Relaxed structures: amorphous Ti70Bi19La11 oxide

A learned potential made each cell by melting and quenching, and DFT then relaxed it at 0 K.

A cell of the glass, with its volume free (Bi6La4O63Ti24), relaxed in r2SCAN+rVV10:
97
Lattice="10.6381 0 0 0 10.6381 0 0 0 10.6381" pbc="T T T"
Ti 8.853 3.756 0.098
Bi 6.528 7.015 0.323
O 10.355 0.593 0.444
O 8.144 2.074 0.485
O 1.863 3.773 0.581
O 9.926 5.409 0.557
O 3.179 7.953 0.624
Bi 6.393 0.885 0.902
O 7.684 9.658 0.985
O 3.726 10.523 1.082
O 7.417 4.771 1.179
O 10.066 8.071 1.413
Bi 1.014 9.709 1.452
O 9.957 3.196 1.596
O 4.123 5.599 1.553
Ti 0.702 4.526 1.663
O 4.592 2.451 2.017
Ti 9.331 1.432 2.088
O 1.424 6.275 2.099
Ti 3.275 6.963 2.231
O 1.728 1.146 2.32
Ti 8.639 8.98 2.394
Ti 3.634 1.056 2.514
O 7.744 7.162 2.603
O 9.965 10.279 2.717
O 7.679 1.075 2.768
Ti 7.947 5.232 2.824
O 4.894 7.766 3.131
O 9.828 5.4 3.307
O 1.189 3.838 3.401
O 2.414 8.897 3.511
O 4.803 0.016 3.575
Bi 4.295 3.962 3.75
O 10.035 2.067 3.751
Ti 1.306 1.94 3.946
O 8.147 3.696 3.863
O 6.476 5.492 4.045
O 7.865 9.157 4.008
Ti 0.8 6.291 4.054
O 2.689 6.315 4.187
O 3.132 2.109 4.288
Ti 6.723 7.491 4.262
Ti 4.223 9.088 4.286
Ti 9.947 3.838 4.545
O 10.628 7.912 4.536
O 1.048 0.284 4.847
O 5.857 2.885 4.777
La 6.873 0.588 5.038
O 5.886 8.975 5.241
Ti 1.418 9.149 5.189
O 0.449 5.253 5.488
O 7.942 7.056 5.546
Ti 7.064 4.02 5.569
O 0.735 2.656 5.841
O 4.698 7.007 5.792
O 3.223 9.638 5.832
O 8.925 0.929 5.945
O 3.356 4.341 5.95
O 8.905 3.95 6.116
Ti 3.19 6.24 6.15
Ti 9.349 8.087 6.268
O 1.805 7.62 6.371
Ti 10.559 0.822 6.487
O 0.038 9.505 6.584
Ti 2.582 2.792 6.689
O 6.398 5.196 6.803
O 4.139 1.847 6.983
O 6.771 2.7 7.221
O 5.472 10.474 7.188
O 1.912 0.95 7.349
O 8.074 9.058 7.266
Bi 5.999 8.329 7.385
Ti 3.473 0.024 7.495
O 10.135 7.078 7.497
La 10.371 4.681 7.777
O 3.013 6.38 8.027
O 2.033 3.538 8.236
O 10.224 1.025 8.31
Ti 5.664 1.625 8.267
Ti 1.466 7.66 8.275
Ti 6.473 4.408 8.438
O 2.86 9.048 8.588
O 8.148 4.514 9.105
O 4.066 0.496 9.236
O 5.205 3.206 9.228
O 6.852 0.727 9.325
La 8.857 10.078 9.34
O 5.666 5.838 9.374
O 0.974 6.241 9.426
O 10.256 3.256 9.623
O 0.354 8.653 9.586
Bi 1.108 1.782 9.711
La 3.391 4.972 9.879
O 8.406 7.453 9.907
O 5.529 8.773 9.869
Ti 3.882 9.394 10.195
Ti 10.124 7.119 10.452

A cell of the glass, with its volume free (Bi7La3O63Ti24), relaxed in r2SCAN+rVV10:
97
Lattice="10.6655 0 0 0 10.6655 0 0 0 10.6655" pbc="T T T"
O 3.98 5.607 0.084
O 4.942 10.567 0.104
Ti 7.884 7.592 0.173
O 5.744 3.567 0.261
Ti 3.862 7.377 0.414
O 1.989 3.878 0.542
O 7.057 1.075 0.625
O 10.127 2.83 0.739
O 1.389 0.855 0.815
O 7.055 6.019 0.784
Ti 3.19 0.359 0.905
Ti 3.8 3.725 0.867
O 0.678 5.949 1.029
Ti 6.374 9.857 1.109
O 5.316 8.23 1.33
O 9.637 10.496 1.319
O 4.056 1.906 1.363
Ti 0.475 4.185 1.681
Bi 7.878 2.971 1.78
O 8.021 8.533 1.821
O 0.591 8.601 1.776
Ti 0.072 1.189 2.082
O 2.986 7.178 2.117
O 3.222 9.866 2.21
O 9.259 4.705 2.409
Ti 1.134 6.981 2.526
O 4.203 4.213 2.557
Ti 9.561 9.194 2.736
Bi 5.637 6.203 2.791
O 1.036 2.776 2.872
O 6.345 10.469 2.896
O 9.156 1.82 3.074
O 0.822 5.205 3.445
O 6.425 2.758 3.528
O 10.037 7.415 3.491
O 0.288 0.118 3.584
Ti 3.356 8.619 3.594
Ti 9.264 5.758 3.879
O 7.516 6.26 3.983
O 4.832 7.75 4.179
Ti 6.372 0.964 4.267
Ti 4.746 3.314 4.285
O 1.999 7.559 4.305
O 8.782 9.799 4.279
O 4.574 1.401 4.584
Ti 1.245 3.681 4.552
O 5.255 5.111 4.717
Ti 9.67 1.041 4.822
O 2.987 3.631 4.852
O 3.177 9.825 4.986
Bi 7.177 8.444 5.307
O 7.949 1.476 5.367
O 9.236 4.652 5.375
O 0.139 2.53 5.52
O 6.019 10.466 5.743
La 3.348 6.051 5.863
O 1.125 4.88 6.101
Bi 0.709 9.097 6.147
Ti 4.178 0.079 6.159
O 5.455 3.202 6.188
La 7.055 4.943 6.33
O 8.736 7.12 6.262
O 10.062 0.172 6.429
O 5.804 7.089 6.809
Ti 10.301 4.119 6.887
O 3.622 1.593 7.116
O 2.199 10.081 7.33
O 2.452 7.408 7.543
O 7.591 9.059 7.501
Bi 8.028 0.776 7.576
O 8.836 3.076 7.631
O 4.693 9.487 7.61
Ti 4.624 3.21 7.84
O 3.352 4.514 7.757
O 10.033 5.667 8.026
Ti 9.153 7.286 8.023
O 10.52 8.503 8.018
Ti 6.099 8.18 8.237
O 5.937 4.512 8.372
Ti 3.143 8.8 8.535
Bi 2.046 1.376 8.575
O 6.109 1.754 8.636
O 0.536 3.456 8.612
O 7.412 6.704 8.968
O 9.61 1.055 9.267
La 1.719 5.573 9.257
Ti 9.658 2.81 9.426
O 4.651 7.843 9.396
O 3.771 2.48 9.563
O 2.704 10.293 9.764
O 8.234 3.942 10.024
Ti 6.754 4.895 9.962
O 2.27 7.832 10.145
O 7.038 9.051 10.113
O 9.553 7.642 10.185
Ti 5.58 1.667 10.34
Bi 0.276 9.412 10.41

A cell of the glass, with its volume free (Bi6La4O63Ti24), relaxed in r2SCAN+rVV10:
97
Lattice="10.7364 0 0 0 10.7364 0 0 0 10.7364" pbc="T T T"
O 0.168 10.388 0.413
O 7.771 0.254 0.565
Ti 1.045 5.894 0.703
La 3.984 4.587 0.775
Ti 9.666 3.865 0.878
O 6.282 4.222 0.917
O 2.928 8.857 1.022
O 10.027 1.967 1.161
O 7.627 6.739 1.196
O 0.501 7.625 1.188
O 5.423 9.441 1.187
Ti 9.325 0.07 1.353
O 5.184 1.478 1.412
Ti 4.165 10.721 1.364
Ti 9.289 7.515 1.461
O 10.029 5.528 1.685
O 2.1 1.022 1.891
O 2.021 5.414 2.062
O 8.352 3.412 2.247
O 9.311 9.152 2.245
Bi 1.277 9.31 2.327
O 3.324 3.256 2.955
O 4.731 5.542 2.958
La 5.02 8.046 3.139
O 9.241 0.667 3.213
O 0.441 3.105 3.217
O 3.879 10.268 3.173
Ti 1.981 2.158 3.318
Ti 9.391 2.513 3.408
La 6.888 4.748 3.592
O 9.47 7.138 3.705
O 2.158 7.846 3.73
O 7.047 9.391 3.784
Bi 0.295 5.612 4.032
Ti 3.728 4.631 4.253
O 6.795 6.918 4.267
Ti 7.882 0.048 4.547
O 9.364 4.251 4.628
O 8.063 2.186 4.711
Ti 8.225 7.965 4.769
O 2.016 1.476 5.039
O 5.019 3.807 5.11
Bi 4.194 0.222 5.331
O 3.395 6.146 5.257
O 2.069 4.057 5.424
Ti 2.325 7.831 5.511
O 4.261 8.729 5.5
O 8.877 9.727 5.513
O 6.389 0.38 5.708
O 0.963 6.606 6.002
O 7.108 4.474 6.139
O 1.627 9.463 6.148
Ti 8.637 3.404 6.185
O 8.482 7.162 6.427
O 10.388 2.27 6.454
Ti 1.456 2.625 6.513
Ti 2.458 5.498 6.925
O 5.775 6.707 7.065
Ti 5.491 3.828 7.187
O 7.93 2.026 7.29
Ti 4.829 8.212 7.333
O 5.234 2.014 7.365
O 3.021 7.216 7.414
O 3.854 4.5 7.521
O 9.169 4.683 7.546
Ti 7.446 6.027 7.465
O 3.781 10.334 7.537
Ti 6.703 0.448 7.585
O 6.302 9.306 7.58
O 2.318 1.595 7.822
O 1.176 4.216 7.779
Ti 1.917 10.167 7.752
Ti 9.561 1.203 8.002
O 0.209 0.026 8.156
O 8.277 10.65 8.506
O 6.434 4.551 8.623
Bi 10.052 8.118 8.652
Ti 4.033 1.331 8.884
Ti 10.409 4.474 8.88
O 1.584 8.794 9.043
O 7.727 6.815 9.086
O 10.072 2.429 9.169
O 4.505 8.394 9.234
O 5.779 0.514 9.274
O 10.709 6.213 9.403
O 4.363 2.791 9.868
Ti 2.961 8.07 10.073
La 6.775 9.023 10.079
O 3.252 0.319 10.243
O 8.705 4.391 10.259
O 2.566 6.307 10.345
Ti 6.881 5.63 10.512
O 9.14 8.435 10.527
Bi 1.124 1.47 10.626
Bi 6.582 2.161 10.71
O 0.634 4.089 10.724
O 5.333 6.405 10.685

A cell of the glass, with its volume free (Bi6La4O63Ti24), relaxed in r2SCAN+rVV10:
97
Lattice="10.6862 0 0 0 10.6862 0 0 0 10.6862" pbc="T T T"
O 5.368 7.756 0.048
O 6.432 0.175 0.157
O 7.901 2.691 0.228
Ti 6.098 6.078 0.497
O 5.101 4.501 0.704
O 8.386 8.513 0.76
O 0.67 9.733 0.974
Ti 6.888 1.665 1.325
O 4.981 1.903 1.332
O 1.381 2.015 1.313
O 0.115 7.065 1.375
Ti 4.075 8.455 1.43
O 4.099 10.255 1.358
O 9.569 4.452 1.635
Bi 10.157 0.697 1.824
O 1.483 4.784 1.798
O 3.872 6.668 2.103
O 6.531 6.381 2.218
Ti 4.895 3.489 2.27
O 7.832 0.623 2.488
Ti 0.871 8.405 2.555
Ti 1.575 3.205 2.719
Ti 10.615 5.656 2.731
O 2.56 8.843 2.69
O 6.586 2.961 2.82
Bi 7.728 8.3 3.013
O 5.333 8.641 2.964
O 3.305 3.065 3.153
O 10.408 9.624 3.398
O 0.388 1.745 3.539
O 9.099 6.493 3.497
Ti 4.953 6.749 3.563
O 4.986 4.86 3.848
O 0.993 6.968 3.787
O 0.401 4.244 3.997
Bi 7.595 5.072 4.383
Bi 3.97 9.788 4.597
La 7.123 1.281 4.705
O 8.746 2.927 4.745
O 6.66 7.077 4.68
O 3.894 7.599 4.926
O 8.245 9.707 4.866
Ti 10.485 2.741 4.998
O 4.932 2.105 5.198
Ti 10.018 9.934 5.355
Ti 4.454 3.785 5.453
O 2.694 4.616 5.561
O 1.755 2.124 5.746
Bi 2.054 6.696 5.729
O 5.776 10.041 5.737
O 1.128 9.437 5.906
O 10.16 0.938 6.048
O 6.006 4.496 6.098
O 8.377 5.381 6.622
O 3.271 0.001 6.684
O 10.605 3.652 6.693
La 7.304 8.259 6.727
Ti 1.616 0.574 6.82
O 10.576 6.811 7.037
O 9.561 9.17 6.969
O 7.286 2.262 7.121
Ti 1.943 3.552 7.086
O 3.852 3.556 7.485
Ti 7.222 4.069 7.505
Bi 5.291 0.677 7.588
Ti 10.083 5.14 7.738
O 5.29 7.679 7.678
Ti 0.483 8.466 7.717
O 2.384 7.97 8.002
O 1.366 4.992 8.073
O 1.561 2.012 8.191
O 7.277 10.363 8.239
La 9.254 1.484 8.321
O 0.823 10.306 8.407
O 8.772 3.881 8.592
O 6.13 4.539 8.876
Ti 4.12 7.807 8.913
O 8.178 7.991 9.03
Ti 4.433 3.974 9.248
O 4.538 9.913 9.186
O 3.915 5.947 9.356
O 4.766 2.1 9.5
O 0.187 8.13 9.552
O 10.12 5.621 9.676
Ti 7.687 9.753 9.973
O 10.51 2.815 10.109
Ti 1.534 9.599 10.105
O 9.104 0.085 10.163
O 2.459 0.565 10.205
Ti 1.61 2.297 10.153
O 2.696 3.703 10.172
Ti 9.162 7.279 10.324
La 1.757 5.967 10.386
Ti 4.458 0.511 10.556
Ti 9.1 4.096 10.643
O 2.758 8.279 10.614
O 7.857 5.795 10.676

A cell of the glass, with its volume free (Bi8La4O66Ti24), relaxed in r2SCAN+rVV10:
102
Lattice="10.9188 0 0 0 10.9188 0 0 0 10.9188" pbc="T T T"
Bi 6.364 5.408 0.132
O 9.871 8.427 0.24
O 1.881 4.574 0.53
O 7.404 10.05 0.489
O 2.467 1.902 0.599
O 10.483 2.776 0.636
Ti 6.089 8.614 0.658
Ti 3.443 3.57 0.764
O 9.588 5.236 0.8
O 7.235 7.176 1.179
Ti 8.579 3.388 1.348
Bi 3.142 7.032 1.445
O 1.862 9.523 1.377
O 7.714 1.821 1.514
O 4.496 5.231 1.49
O 9.493 10.899 1.521
Ti 0.375 4.63 1.617
La 3.831 0.127 1.685
Bi 9.231 7.16 1.944
O 4.753 8.548 1.872
O 7.072 4.383 2.02
O 4.312 2.776 2.216
O 0.688 6.32 2.231
Ti 7.769 0.034 2.258
O 9.731 3.871 2.843
Bi 0.394 10.894 2.789
O 7.856 9.126 2.862
O 5.852 0.364 3.045
O 1.298 3.608 3.008
Ti 5.497 4.245 3.089
O 2.546 1.043 3.442
O 3.103 6.9 3.557
O 8.406 0.345 3.982
Ti 2.726 2.734 4.043
O 10.52 9.29 3.991
O 3.789 4.373 4.061
O 10.621 1.55 4.239
O 6.282 2.976 4.157
O 5.907 5.812 4.169
Ti 10.685 3.576 4.376
Bi 1.141 7.272 4.371
Ti 8.665 9.391 4.516
O 8.567 7.266 4.597
Ti 5.812 1.2 4.673
O 10.564 5.371 5.023
Ti 3.969 5.884 5.144
Ti 6.659 7.356 5.081
O 2.196 9.277 5.066
O 4.247 2.089 5.33
O 1.506 3.07 5.403
O 9.093 3.169 5.395
O 7.016 9.151 5.421
Ti 9.311 1.343 5.517
O 4.786 7.688 5.507
O 4.871 10.718 5.818
Ti 3.771 9.199 5.932
O 7.208 1.411 6.005
O 2.39 6.325 5.964
Ti 9.36 6.275 6.121
O 9.223 10.369 6.167
Bi 6.948 3.785 6.393
O 4.688 4.902 6.556
O 7.218 6.735 6.662
O 10.408 7.499 6.822
O 2.278 0.753 6.914
O 10.637 1.511 6.903
La 0.552 10.078 6.955
Ti 3.946 1.3 7.091
Ti 1.277 2.672 7.273
O 8.849 4.936 7.343
O 3.01 8.982 7.546
La 7.14 10.439 7.507
O 0.705 4.36 7.591
O 3.188 2.913 7.775
O 5.929 2.719 8.055
O 5.636 8.71 8.073
La 1.791 6.705 8.212
O 4.826 0.281 8.372
Ti 4.413 4.277 8.364
Ti 6.49 7.064 8.471
O 6.046 5.328 8.645
O 8.925 9.481 8.924
O 0.529 8.728 8.952
O 0.838 2.38 9.125
Bi 9.971 4.27 9.071
O 3.392 5.441 9.126
Ti 4.155 9.482 9.22
O 8.07 7.02 9.301
O 10.723 6.236 9.412
O 8.254 0.913 9.466
Ti 9.781 7.839 9.457
O 2.614 10.7 9.769
O 2.877 8.229 10.039
Bi 6.401 1.933 10.086
O 5.507 7.497 10.232
O 4.645 3.489 10.311
O 0.055 0.032 10.417
Ti 1.527 9.5 10.438
O 7.8 3.579 10.464
Ti 9.044 10.529 10.481
Ti 0.8 1.724 10.721
O 5.026 10.076 10.706

A cell of the glass, with its volume free (Bi6La4O65Ti25), relaxed in r2SCAN+rVV10:
100
Lattice="10.7676 0 0 0 10.7676 0 0 0 10.7676" pbc="T T T"
O 2.641 4.241 0.167
O 3.632 8.465 0.293
O 6.858 2.773 0.547
O 0.887 0.638 0.733
La 9.541 5.484 0.802
O 4.784 5.778 0.832
O 8.438 7.787 0.94
O 5.878 0.215 1.095
Ti 2.654 1.157 1.236
O 0.987 8.684 1.254
Bi 8.364 1.525 1.393
O 4.344 2.258 1.517
O 5.673 8.409 1.531
O 2.302 6.531 1.604
Ti 9.938 8.892 1.58
Ti 4.121 7.383 1.8
O 9.248 3.366 1.937
Ti 2.209 4.541 1.867
Ti 7.13 7.513 2.181
O 0.472 4.84 2.288
O 7.495 5.705 2.268
O 3.312 0.003 2.352
O 1.822 2.666 2.39
Bi 5.734 4.343 2.667
O 10.26 7.308 2.673
Ti 5.294 0.852 2.756
O 9.743 10.17 2.781
O 6.884 1.771 3.146
Ti 1.245 7.575 3.095
O 3.239 8.042 3.293
Ti 10.463 3.454 3.432
O 3.381 4.497 3.407
O 5.127 6.458 3.354
O 7.627 8.281 3.726
O 5.587 10.083 3.777
O 9.927 1.733 3.906
O 4.291 1.706 4.114
Ti 2.768 2.715 4.149
Ti 0.078 0.087 4.211
O 1.053 9.143 4.159
O 1.582 6.33 4.506
O 1.662 1.079 4.565
O 9.448 4.415 4.619
Ti 3.596 6.43 4.643
O 6.405 4.094 4.74
O 1.025 3.721 4.848
La 3.324 10.081 4.763
Bi 7.824 6.087 5.043
Bi 7.777 2.422 5.112
Ti 6.74 9.386 5.055
O 7.879 10.718 5.454
Ti 0.288 5.359 5.787
O 9.88 6.728 5.81
O 3.295 7.909 5.82
O 3.201 3.153 5.864
O 10.341 10.427 5.883
O 4.487 5.743 6.01
O 6.699 7.776 6.124
O 5.293 9.858 6.326
O 6.371 1.824 6.808
Bi 1.471 2.448 6.965
O 7.561 4.994 6.978
La 0.657 8.485 6.964
O 2.254 10.141 6.969
Ti 8.955 0.164 7.092
La 4.985 3.729 7.131
O 1.251 6.2 7.194
O 9.248 1.915 7.387
O 10.676 4.16 7.419
Bi 4.828 7.755 7.352
Ti 5.618 0.41 7.701
O 3.933 1.241 7.746
O 7.49 10.117 7.968
O 2.517 3.97 8.258
O 9.918 9.909 8.34
Ti 7.455 5.771 8.551
Ti 2.83 10.682 8.6
O 8.446 7.329 8.743
Ti 1.3 5.192 8.816
O 5.649 5.767 8.832
O 4.407 9.629 8.782
O 1.287 1.098 8.88
Ti 9.593 3.277 8.863
O 2.895 6.388 9.39
Ti 8.256 9.052 9.351
O 1.59 9.204 9.362
O 6.014 0.732 9.486
O 8.32 4.464 9.532
O 4.842 3.428 9.606
O 0.105 4.043 9.878
Ti 0.015 0.35 9.972
O 9.531 1.741 9.985
O 0.474 6.642 10.032
O 6.581 8.883 9.998
Ti 4.106 5.111 10.08
O 3.581 0.575 10.47
Ti 1.827 7.816 10.525
Ti 5.356 2.009 10.66
Ti 5.11 9.721 10.656
O 9.418 9.843 10.73
